Relaxed structures from a DFT study of these cases:
- a 2-atom Cu cluster on Mo(110)
- a single Cu adatom on Mo(110)
- a 3-atom Cu cluster on Mo(110)
- a 4-atom Cu cluster on Mo(110)
- a 5-atom Cu cluster on Mo(110)
- a 6-atom Cu cluster on Mo(110)

They can include metastable forms and reference structures, such as a clean host or a free molecule. Learned potentials proposed many of the starting structures, and made any amorphous part.

A slab (Cu6Mo96), relaxed in r2SCAN+rVV10 with the first 48 atoms held:
102
Lattice="10.8887 -7.6995 0 7.2591 10.266 0 0 0 25.2" pbc="T T F"
Mo 7.259 -5.133 2
Mo 9.981 -5.133 2
Mo 3.63 -2.566 2
Mo 6.352 -2.566 2
Mo 9.074 -2.566 2
Mo 11.796 -2.566 2
Mo 0 0 2
Mo 2.722 0 2
Mo 5.444 0 2
Mo 8.166 0 2
Mo 10.889 0 2
Mo 13.611 0 2
Mo 1.815 2.566 2
Mo 4.537 2.566 2
Mo 7.259 2.566 2
Mo 9.981 2.566 2
Mo 12.704 2.566 2
Mo 15.426 2.566 2
Mo 3.63 5.133 2
Mo 6.352 5.133 2
Mo 9.074 5.133 2
Mo 11.796 5.133 2
Mo 5.444 7.7 2
Mo 8.166 7.7 2
Mo 9.074 -6.416 4.223
Mo 5.444 -3.85 4.223
Mo 8.166 -3.85 4.223
Mo 10.889 -3.85 4.223
Mo 1.815 -1.283 4.223
Mo 4.537 -1.283 4.223
Mo 7.259 -1.283 4.223
Mo 9.981 -1.283 4.223
Mo 12.704 -1.283 4.223
Mo 0.907 1.283 4.223
Mo 3.63 1.283 4.223
Mo 6.352 1.283 4.223
Mo 9.074 1.283 4.223
Mo 11.796 1.283 4.223
Mo 14.518 1.283 4.223
Mo 2.722 3.85 4.223
Mo 5.444 3.85 4.223
Mo 8.166 3.85 4.223
Mo 10.889 3.85 4.223
Mo 13.611 3.85 4.223
Mo 4.537 6.416 4.223
Mo 7.259 6.416 4.223
Mo 9.981 6.416 4.223
Mo 6.352 8.983 4.223
Mo 11.797 -2.554 6.437
Mo 14.519 -2.56 6.442
Mo 2.732 0.01 6.439
Mo 5.447 0.007 6.448
Mo 10.888 0.002 6.448
Mo 13.61 0.004 6.447
Mo 16.326 -0.007 6.445
Mo 1.823 2.578 6.447
Mo 4.544 2.574 6.445
Mo 7.259 2.563 6.447
Mo 9.982 2.564 6.448
Mo 15.423 2.559 6.447
Mo 18.138 2.556 6.439
Mo 6.35 5.126 6.443
Mo 9.073 5.121 6.437
Mo 8.158 7.687 6.447
Mo 7.258 -5.129 6.472
Mo 9.975 -5.132 6.455
Mo 3.636 -2.567 6.456
Mo 6.353 -2.57 6.472
Mo 9.071 -2.574 6.458
Mo 8.168 -0.008 6.454
Mo 12.702 2.575 6.454
Mo 11.799 5.14 6.458
Mo 11.801 -6.398 8.585
Mo 8.204 -3.881 8.645
Mo 5.407 -3.819 8.645
Mo 10.924 -3.767 8.611
Mo 13.637 -3.804 8.606
Mo 7.268 -1.295 8.598
Mo 9.98 -1.282 8.597
Mo 12.699 -1.268 8.579
Mo 15.422 -1.28 8.584
Mo 4.578 -1.205 8.624
Mo 6.359 1.285 8.586
Mo 9.079 1.277 8.586
Mo 11.791 1.289 8.586
Mo 14.51 1.281 8.586
Mo 3.672 1.351 8.631
Mo 5.448 3.847 8.584
Mo 8.171 3.834 8.579
Mo 10.89 3.848 8.597
Mo 16.292 3.771 8.624
Mo 13.602 3.861 8.598
Mo 9.946 6.333 8.611
Mo 7.233 6.37 8.606
Mo 6.309 8.915 8.631
Mo 9.069 8.965 8.585
Cu 10.192 -5.273 10.5
Cu 10.678 7.839 10.5
Cu 0.095 0.035 10.573
Cu 2.628 -0.035 10.573
Cu 1.834 2.372 10.57
Cu 8.148 7.893 10.57

A slab (Cu6Mo96), relaxed in r2SCAN+rVV10 with the first 48 atoms held:
102
Lattice="10.8887 -7.6995 0 7.2591 10.266 0 0 0 25.2" pbc="T T F"
Mo 7.259 -5.133 2
Mo 9.981 -5.133 2
Mo 3.63 -2.566 2
Mo 6.352 -2.566 2
Mo 9.074 -2.566 2
Mo 11.796 -2.566 2
Mo 0 0 2
Mo 2.722 0 2
Mo 5.444 0 2
Mo 8.166 0 2
Mo 10.889 0 2
Mo 13.611 0 2
Mo 1.815 2.566 2
Mo 4.537 2.566 2
Mo 7.259 2.566 2
Mo 9.981 2.566 2
Mo 12.704 2.566 2
Mo 15.426 2.566 2
Mo 3.63 5.133 2
Mo 6.352 5.133 2
Mo 9.074 5.133 2
Mo 11.796 5.133 2
Mo 5.444 7.7 2
Mo 8.166 7.7 2
Mo 9.074 -6.416 4.223
Mo 5.444 -3.85 4.223
Mo 8.166 -3.85 4.223
Mo 10.889 -3.85 4.223
Mo 1.815 -1.283 4.223
Mo 4.537 -1.283 4.223
Mo 7.259 -1.283 4.223
Mo 9.981 -1.283 4.223
Mo 12.704 -1.283 4.223
Mo 0.907 1.283 4.223
Mo 3.63 1.283 4.223
Mo 6.352 1.283 4.223
Mo 9.074 1.283 4.223
Mo 11.796 1.283 4.223
Mo 14.518 1.283 4.223
Mo 2.722 3.85 4.223
Mo 5.444 3.85 4.223
Mo 8.166 3.85 4.223
Mo 10.889 3.85 4.223
Mo 13.611 3.85 4.223
Mo 4.537 6.416 4.223
Mo 7.259 6.416 4.223
Mo 9.981 6.416 4.223
Mo 6.352 8.983 4.223
Mo 7.266 -5.123 6.44
Mo 9.986 -5.119 6.443
Mo 3.624 -2.563 6.449
Mo 6.363 -2.557 6.443
Mo 11.803 -2.564 6.44
Mo 0.005 -0.004 6.45
Mo 8.167 0.007 6.441
Mo 10.886 -0.004 6.442
Mo 13.607 -0.011 6.444
Mo 7.258 2.571 6.449
Mo 9.972 2.56 6.444
Mo 15.422 2.553 6.431
Mo 3.634 5.133 6.449
Mo 11.785 5.125 6.431
Mo 9.081 -2.556 6.454
Mo 2.718 -0.007 6.466
Mo 5.44 0.002 6.455
Mo 16.331 0.005 6.459
Mo 1.818 2.563 6.454
Mo 4.534 2.562 6.453
Mo 12.695 2.555 6.458
Mo 6.356 5.139 6.457
Mo 9.079 5.133 6.46
Mo 8.168 7.701 6.473
Mo 9.108 -6.418 8.565
Mo 11.789 -6.398 8.629
Mo 5.43 -3.818 8.565
Mo 10.931 -3.83 8.605
Mo 4.556 -1.284 8.629
Mo 9.984 -1.279 8.586
Mo 12.707 -1.293 8.577
Mo 7.263 -1.237 8.605
Mo 11.765 1.239 8.608
Mo 14.488 1.212 8.635
Mo 3.626 1.278 8.593
Mo 6.345 1.294 8.595
Mo 9.063 1.283 8.577
Mo 17.196 1.309 8.638
Mo 2.735 3.847 8.595
Mo 5.443 3.848 8.583
Mo 10.833 3.798 8.636
Mo 13.598 3.833 8.572
Mo 8.165 3.855 8.598
Mo 4.543 6.417 8.598
Mo 7.263 6.421 8.59
Mo 10.021 6.383 8.638
Mo 9.072 8.98 8.591
Mo 8.223 -3.771 8.664
Cu 15.331 2.747 10.535
Cu 12.008 5.1 10.536
Cu 9.71 -5.116 10.554
Cu 6.464 -2.826 10.554
Cu 12.793 2.684 10.564
Cu 14.484 5.074 10.613

A slab (Cu6Mo96), relaxed in r2SCAN+rVV10 with the first 48 atoms held:
102
Lattice="10.8887 -7.6995 0 7.2591 10.266 0 0 0 25.2" pbc="T T F"
Mo 7.259 -5.133 2
Mo 9.981 -5.133 2
Mo 3.63 -2.566 2
Mo 6.352 -2.566 2
Mo 9.074 -2.566 2
Mo 11.796 -2.566 2
Mo 0 0 2
Mo 2.722 0 2
Mo 5.444 0 2
Mo 8.166 0 2
Mo 10.889 0 2
Mo 13.611 0 2
Mo 1.815 2.566 2
Mo 4.537 2.566 2
Mo 7.259 2.566 2
Mo 9.981 2.566 2
Mo 12.704 2.566 2
Mo 15.426 2.566 2
Mo 3.63 5.133 2
Mo 6.352 5.133 2
Mo 9.074 5.133 2
Mo 11.796 5.133 2
Mo 5.444 7.7 2
Mo 8.166 7.7 2
Mo 9.074 -6.416 4.223
Mo 5.444 -3.85 4.223
Mo 8.166 -3.85 4.223
Mo 10.889 -3.85 4.223
Mo 1.815 -1.283 4.223
Mo 4.537 -1.283 4.223
Mo 7.259 -1.283 4.223
Mo 9.981 -1.283 4.223
Mo 12.704 -1.283 4.223
Mo 0.907 1.283 4.223
Mo 3.63 1.283 4.223
Mo 6.352 1.283 4.223
Mo 9.074 1.283 4.223
Mo 11.796 1.283 4.223
Mo 14.518 1.283 4.223
Mo 2.722 3.85 4.223
Mo 5.444 3.85 4.223
Mo 8.166 3.85 4.223
Mo 10.889 3.85 4.223
Mo 13.611 3.85 4.223
Mo 4.537 6.416 4.223
Mo 7.259 6.416 4.223
Mo 9.981 6.416 4.223
Mo 6.352 8.983 4.223
Mo 12.709 -5.123 6.44
Mo 9.079 -2.553 6.439
Mo 11.804 -2.554 6.431
Mo 10.887 0.011 6.435
Mo 13.603 -0.008 6.424
Mo 9.981 2.573 6.45
Mo 12.696 2.562 6.444
Mo 3.631 5.128 6.446
Mo 6.355 5.13 6.449
Mo 14.508 5.124 6.436
Mo 5.44 7.686 6.437
Mo 9.99 -5.135 6.452
Mo 3.629 -2.565 6.477
Mo 6.346 -2.566 6.454
Mo 0.007 -0.005 6.45
Mo 2.718 0.001 6.464
Mo 5.443 -0.01 6.461
Mo 8.161 0.003 6.452
Mo 4.539 2.563 6.452
Mo 7.259 2.563 6.453
Mo 15.422 2.563 6.461
Mo 9.078 5.141 6.457
Mo 11.803 5.131 6.467
Mo 8.163 7.705 6.461
Mo 5.49 -3.883 8.645
Mo 8.141 -3.825 8.573
Mo 10.944 -3.777 8.609
Mo 4.535 -1.291 8.589
Mo 7.277 -1.285 8.63
Mo 12.699 -1.277 8.561
Mo 9.982 -1.236 8.6
Mo 14.473 1.227 8.584
Mo 0.951 1.342 8.632
Mo 3.628 1.283 8.595
Mo 6.355 1.279 8.587
Mo 9.067 1.296 8.592
Mo 11.791 1.289 8.58
Mo 2.73 3.847 8.588
Mo 5.454 3.844 8.588
Mo 13.586 3.801 8.648
Mo 16.338 3.836 8.585
Mo 8.161 3.852 8.582
Mo 10.894 3.856 8.595
Mo 4.54 6.401 8.581
Mo 7.267 6.412 8.598
Mo 9.981 6.429 8.59
Mo 6.31 8.902 8.622
Mo 9.006 9.029 8.653
Cu 9.217 -2.837 10.545
Cu 15.388 2.523 10.532
Cu 7.627 -5.234 10.622
Cu 10.159 -5.125 10.556
Cu 17.931 2.692 10.577
Cu 9.137 -6.426 12.186

A slab (Cu6Mo96), relaxed in RPBE with the first 48 atoms held:
102
Lattice="10.9981 -7.7769 0 7.3321 10.3691 0 0 0 25.4533" pbc="T T F"
Mo 7.332 -5.185 2.02
Mo 10.081 -5.185 2.02
Mo 3.667 -2.592 2.02
Mo 6.416 -2.592 2.02
Mo 9.165 -2.592 2.02
Mo 11.915 -2.592 2.02
Mo 0 0 2.02
Mo 2.749 0 2.02
Mo 5.499 0 2.02
Mo 8.248 0 2.02
Mo 10.998 0 2.02
Mo 13.748 0 2.02
Mo 1.833 2.592 2.02
Mo 4.583 2.592 2.02
Mo 7.332 2.592 2.02
Mo 10.081 2.592 2.02
Mo 12.832 2.592 2.02
Mo 15.581 2.592 2.02
Mo 3.667 5.185 2.02
Mo 6.416 5.185 2.02
Mo 9.165 5.185 2.02
Mo 11.915 5.185 2.02
Mo 5.499 7.777 2.02
Mo 8.248 7.777 2.02
Mo 9.165 -6.481 4.265
Mo 5.499 -3.889 4.265
Mo 8.248 -3.889 4.265
Mo 10.998 -3.889 4.265
Mo 1.833 -1.296 4.265
Mo 4.583 -1.296 4.265
Mo 7.332 -1.296 4.265
Mo 10.081 -1.296 4.265
Mo 12.832 -1.296 4.265
Mo 0.916 1.296 4.265
Mo 3.667 1.296 4.265
Mo 6.416 1.296 4.265
Mo 9.165 1.296 4.265
Mo 11.915 1.296 4.265
Mo 14.664 1.296 4.265
Mo 2.749 3.889 4.265
Mo 5.499 3.889 4.265
Mo 8.248 3.889 4.265
Mo 10.998 3.889 4.265
Mo 13.748 3.889 4.265
Mo 4.583 6.48 4.265
Mo 7.332 6.48 4.265
Mo 10.081 6.48 4.265
Mo 6.416 9.073 4.265
Mo 7.332 -5.181 6.537
Mo 10.077 -5.186 6.523
Mo 3.67 -2.591 6.523
Mo 6.416 -2.596 6.537
Mo 9.163 -2.601 6.523
Mo 11.916 -2.579 6.499
Mo 14.666 -2.584 6.503
Mo 2.756 0.011 6.511
Mo 5.499 0.008 6.512
Mo 8.249 -0.009 6.518
Mo 10.996 0.003 6.513
Mo 13.748 0.005 6.512
Mo 1.839 2.602 6.515
Mo 4.588 2.599 6.508
Mo 7.332 2.587 6.512
Mo 10.083 2.59 6.512
Mo 12.831 2.601 6.518
Mo 15.581 2.584 6.512
Mo 6.413 5.176 6.503
Mo 9.163 5.171 6.499
Mo 11.917 5.193 6.523
Mo 5.494 7.77 6.508
Mo 8.243 7.767 6.515
Mo 7.326 10.358 6.511
Mo 11.919 -6.457 8.688
Mo 5.464 -3.86 8.721
Mo 8.284 -3.917 8.72
Mo 11.032 -3.803 8.69
Mo 13.775 -3.84 8.676
Mo 7.341 -1.306 8.675
Mo 10.08 -1.293 8.674
Mo 12.828 -1.28 8.654
Mo 15.578 -1.294 8.657
Mo 4.622 -1.219 8.706
Mo 6.421 1.299 8.663
Mo 9.169 1.289 8.663
Mo 11.911 1.303 8.663
Mo 14.658 1.293 8.663
Mo 3.707 1.366 8.712
Mo 16.457 3.812 8.706
Mo 5.502 3.886 8.657
Mo 8.252 3.872 8.654
Mo 10.999 3.885 8.674
Mo 13.739 3.898 8.675
Mo 7.305 6.432 8.676
Mo 10.047 6.395 8.69
Mo 6.375 9.003 8.712
Mo 9.16 9.05 8.688
Cu 10.255 -5.289 10.649
Cu 10.825 7.881 10.649
Cu 0.068 0.035 10.726
Cu 2.683 -0.036 10.726
Cu 1.867 2.434 10.719
Cu 8.215 7.934 10.719

A slab (Cu6Mo96), relaxed in PBEsol with the first 48 atoms held:
102
Lattice="10.8412 -7.6659 0 7.2275 10.2212 0 0 0 25.0901" pbc="T T F"
Mo 7.227 -5.111 1.991
Mo 9.938 -5.111 1.991
Mo 3.614 -2.555 1.991
Mo 6.324 -2.555 1.991
Mo 9.034 -2.555 1.991
Mo 11.745 -2.555 1.991
Mo 0 0 1.991
Mo 2.71 0 1.991
Mo 5.42 0 1.991
Mo 8.13 0 1.991
Mo 10.841 0 1.991
Mo 13.552 0 1.991
Mo 1.807 2.555 1.991
Mo 4.517 2.555 1.991
Mo 7.227 2.555 1.991
Mo 9.937 2.555 1.991
Mo 12.649 2.555 1.991
Mo 15.359 2.555 1.991
Mo 3.614 5.111 1.991
Mo 6.324 5.111 1.991
Mo 9.035 5.111 1.991
Mo 11.745 5.111 1.991
Mo 5.42 7.666 1.991
Mo 8.13 7.666 1.991
Mo 9.034 -6.388 4.205
Mo 5.42 -3.833 4.205
Mo 8.13 -3.833 4.205
Mo 10.841 -3.833 4.205
Mo 1.807 -1.277 4.205
Mo 4.517 -1.277 4.205
Mo 7.227 -1.278 4.205
Mo 9.938 -1.278 4.205
Mo 12.649 -1.277 4.205
Mo 0.903 1.277 4.205
Mo 3.614 1.277 4.205
Mo 6.324 1.277 4.205
Mo 9.034 1.277 4.205
Mo 11.745 1.277 4.205
Mo 14.455 1.277 4.205
Mo 2.71 3.833 4.205
Mo 5.42 3.833 4.205
Mo 8.13 3.833 4.205
Mo 10.841 3.833 4.205
Mo 13.552 3.833 4.205
Mo 4.517 6.388 4.205
Mo 7.227 6.388 4.205
Mo 9.938 6.388 4.205
Mo 6.324 8.944 4.205
Mo 7.226 -5.107 6.441
Mo 9.932 -5.112 6.428
Mo 3.619 -2.554 6.428
Mo 6.325 -2.559 6.441
Mo 9.032 -2.564 6.427
Mo 11.746 -2.543 6.403
Mo 14.457 -2.548 6.409
Mo 2.719 0.013 6.409
Mo 5.422 0.008 6.416
Mo 8.131 -0.009 6.421
Mo 10.839 0.002 6.416
Mo 13.551 0.005 6.416
Mo 16.256 -0.007 6.412
Mo 15.357 2.548 6.416
Mo 1.815 2.569 6.415
Mo 4.523 2.562 6.412
Mo 7.228 2.551 6.416
Mo 9.94 2.554 6.416
Mo 12.648 2.564 6.421
Mo 6.322 5.104 6.409
Mo 9.033 5.098 6.403
Mo 11.747 5.119 6.427
Mo 8.123 7.652 6.415
Mo 7.219 10.208 6.409
Mo 11.748 -6.368 8.539
Mo 12.644 -1.262 8.533
Mo 15.355 -1.276 8.537
Mo 6.332 1.28 8.542
Mo 9.039 1.27 8.54
Mo 11.74 1.285 8.54
Mo 14.447 1.275 8.542
Mo 5.424 3.831 8.537
Mo 8.135 3.817 8.533
Mo 9.031 8.924 8.539
Mo 8.169 -3.866 8.601
Mo 5.382 -3.8 8.601
Mo 13.579 -3.786 8.56
Mo 10.879 -3.748 8.569
Mo 7.238 -1.289 8.553
Mo 9.936 -1.274 8.552
Mo 4.559 -1.196 8.583
Mo 3.655 1.348 8.589
Mo 10.843 3.829 8.552
Mo 13.541 3.845 8.553
Mo 16.22 3.752 8.583
Mo 7.2 6.341 8.56
Mo 9.9 6.303 8.569
Mo 6.283 8.873 8.589
Cu 10.145 -5.244 10.451
Cu 0.09 0.033 10.526
Cu 2.622 -0.034 10.526
Cu 1.835 2.372 10.521
Cu 8.104 7.848 10.521
Cu 10.635 7.799 10.451

A slab (Cu6Mo96), relaxed in RPBE with the first 48 atoms held:
102
Lattice="10.9981 -7.7769 0 7.3321 10.3691 0 0 0 25.4533" pbc="T T F"
Mo 7.332 -5.185 2.02
Mo 10.081 -5.185 2.02
Mo 3.667 -2.592 2.02
Mo 6.416 -2.592 2.02
Mo 9.165 -2.592 2.02
Mo 11.915 -2.592 2.02
Mo 0 0 2.02
Mo 2.749 0 2.02
Mo 5.499 0 2.02
Mo 8.248 0 2.02
Mo 10.998 0 2.02
Mo 13.748 0 2.02
Mo 1.833 2.592 2.02
Mo 4.583 2.592 2.02
Mo 7.332 2.592 2.02
Mo 10.081 2.592 2.02
Mo 12.832 2.592 2.02
Mo 15.581 2.592 2.02
Mo 3.667 5.185 2.02
Mo 6.416 5.185 2.02
Mo 9.165 5.185 2.02
Mo 11.915 5.185 2.02
Mo 5.499 7.777 2.02
Mo 8.248 7.777 2.02
Mo 9.165 -6.481 4.265
Mo 5.499 -3.889 4.265
Mo 8.248 -3.889 4.265
Mo 10.998 -3.889 4.265
Mo 1.833 -1.296 4.265
Mo 4.583 -1.296 4.265
Mo 7.332 -1.296 4.265
Mo 10.081 -1.296 4.265
Mo 12.832 -1.296 4.265
Mo 0.916 1.296 4.265
Mo 3.667 1.296 4.265
Mo 6.416 1.296 4.265
Mo 9.165 1.296 4.265
Mo 11.915 1.296 4.265
Mo 14.664 1.296 4.265
Mo 2.749 3.889 4.265
Mo 5.499 3.889 4.265
Mo 8.248 3.889 4.265
Mo 10.998 3.889 4.265
Mo 13.748 3.889 4.265
Mo 4.583 6.48 4.265
Mo 7.332 6.48 4.265
Mo 10.081 6.48 4.265
Mo 6.416 9.073 4.265
Mo 10.089 -5.187 6.521
Mo 12.833 -5.174 6.506
Mo 3.666 -2.591 6.542
Mo 6.412 -2.594 6.521
Mo 9.171 -2.579 6.505
Mo 11.921 -2.58 6.495
Mo 0.006 -0.002 6.517
Mo 2.744 0.002 6.529
Mo 5.498 -0.011 6.527
Mo 8.243 0.003 6.517
Mo 10.998 0.013 6.497
Mo 13.739 -0.01 6.486
Mo 4.583 2.588 6.516
Mo 7.331 2.589 6.518
Mo 10.081 2.6 6.514
Mo 12.825 2.588 6.508
Mo 15.578 2.589 6.528
Mo 3.668 5.179 6.511
Mo 6.419 5.181 6.513
Mo 9.17 5.194 6.522
Mo 11.924 5.183 6.533
Mo 14.658 5.173 6.504
Mo 5.494 7.763 6.501
Mo 8.244 7.784 6.527
Mo 12.827 -1.29 8.635
Mo 5.545 -3.921 8.723
Mo 8.225 -3.863 8.665
Mo 11.048 -3.818 8.694
Mo 4.58 -1.303 8.666
Mo 7.349 -1.296 8.707
Mo 10.083 -1.249 8.672
Mo 14.621 1.242 8.66
Mo 3.663 1.298 8.672
Mo 6.418 1.293 8.665
Mo 9.159 1.309 8.668
Mo 11.911 1.302 8.656
Mo 0.956 1.353 8.716
Mo 13.725 3.841 8.729
Mo 2.753 3.886 8.665
Mo 5.507 3.883 8.665
Mo 8.243 3.891 8.661
Mo 11.005 3.894 8.672
Mo 16.501 3.872 8.678
Mo 4.583 6.467 8.656
Mo 7.338 6.476 8.675
Mo 10.08 6.492 8.667
Mo 6.375 8.993 8.702
Mo 9.098 9.118 8.731
Cu 10.284 -5.179 10.714
Cu 9.31 -2.828 10.69
Cu 15.536 2.526 10.684
Cu 18.141 2.69 10.729
Cu 7.689 -5.282 10.776
Cu 9.235 -6.508 12.425

A slab (Cu6Mo96), relaxed in PBEsol with the first 48 atoms held:
102
Lattice="10.8412 -7.6659 0 7.2275 10.2212 0 0 0 25.0901" pbc="T T F"
Mo 7.227 -5.111 1.991
Mo 9.938 -5.111 1.991
Mo 3.614 -2.555 1.991
Mo 6.324 -2.555 1.991
Mo 9.034 -2.555 1.991
Mo 11.745 -2.555 1.991
Mo 0 0 1.991
Mo 2.71 0 1.991
Mo 5.42 0 1.991
Mo 8.13 0 1.991
Mo 10.841 0 1.991
Mo 13.552 0 1.991
Mo 1.807 2.555 1.991
Mo 4.517 2.555 1.991
Mo 7.227 2.555 1.991
Mo 9.937 2.555 1.991
Mo 12.649 2.555 1.991
Mo 15.359 2.555 1.991
Mo 3.614 5.111 1.991
Mo 6.324 5.111 1.991
Mo 9.035 5.111 1.991
Mo 11.745 5.111 1.991
Mo 5.42 7.666 1.991
Mo 8.13 7.666 1.991
Mo 9.034 -6.388 4.205
Mo 5.42 -3.833 4.205
Mo 8.13 -3.833 4.205
Mo 10.841 -3.833 4.205
Mo 1.807 -1.277 4.205
Mo 4.517 -1.277 4.205
Mo 7.227 -1.278 4.205
Mo 9.938 -1.278 4.205
Mo 12.649 -1.277 4.205
Mo 0.903 1.277 4.205
Mo 3.614 1.277 4.205
Mo 6.324 1.277 4.205
Mo 9.034 1.277 4.205
Mo 11.745 1.277 4.205
Mo 14.455 1.277 4.205
Mo 2.71 3.833 4.205
Mo 5.42 3.833 4.205
Mo 8.13 3.833 4.205
Mo 10.841 3.833 4.205
Mo 13.552 3.833 4.205
Mo 4.517 6.388 4.205
Mo 7.227 6.388 4.205
Mo 9.938 6.388 4.205
Mo 6.324 8.944 4.205
Mo 9.947 -5.111 6.419
Mo 12.651 -5.101 6.409
Mo 3.613 -2.554 6.444
Mo 6.319 -2.556 6.425
Mo 9.04 -2.541 6.407
Mo 11.753 -2.542 6.397
Mo 0.006 -0.002 6.423
Mo 2.705 0.001 6.433
Mo 5.42 -0.011 6.429
Mo 8.125 0.002 6.421
Mo 10.84 0.012 6.403
Mo 13.543 -0.01 6.391
Mo 15.354 2.549 6.428
Mo 4.518 2.55 6.42
Mo 7.227 2.552 6.42
Mo 9.937 2.563 6.418
Mo 12.641 2.552 6.412
Mo 3.616 5.105 6.415
Mo 6.329 5.108 6.417
Mo 9.039 5.12 6.425
Mo 11.753 5.11 6.437
Mo 14.447 5.098 6.406
Mo 5.417 7.653 6.404
Mo 8.127 7.673 6.431
Mo 8.105 -3.809 8.527
Mo 4.515 -1.286 8.543
Mo 12.644 -1.273 8.515
Mo 14.408 1.22 8.537
Mo 6.327 1.274 8.541
Mo 9.027 1.291 8.546
Mo 11.738 1.283 8.535
Mo 2.719 3.831 8.544
Mo 5.429 3.826 8.542
Mo 8.127 3.836 8.537
Mo 16.269 3.819 8.539
Mo 4.519 6.373 8.534
Mo 9.937 6.401 8.544
Mo 10.895 -3.758 8.563
Mo 7.245 -1.279 8.587
Mo 9.938 -1.229 8.554
Mo 0.946 1.338 8.592
Mo 3.613 1.279 8.55
Mo 10.846 3.838 8.55
Mo 13.529 3.785 8.607
Mo 7.234 6.382 8.553
Mo 12.692 6.354 8.602
Mo 6.28 8.862 8.581
Mo 8.965 8.99 8.61
Cu 10.133 -5.105 10.514
Cu 9.186 -2.82 10.491
Cu 15.318 2.503 10.483
Cu 17.858 2.672 10.529
Cu 7.603 -5.212 10.573
Cu 9.102 -6.408 12.144
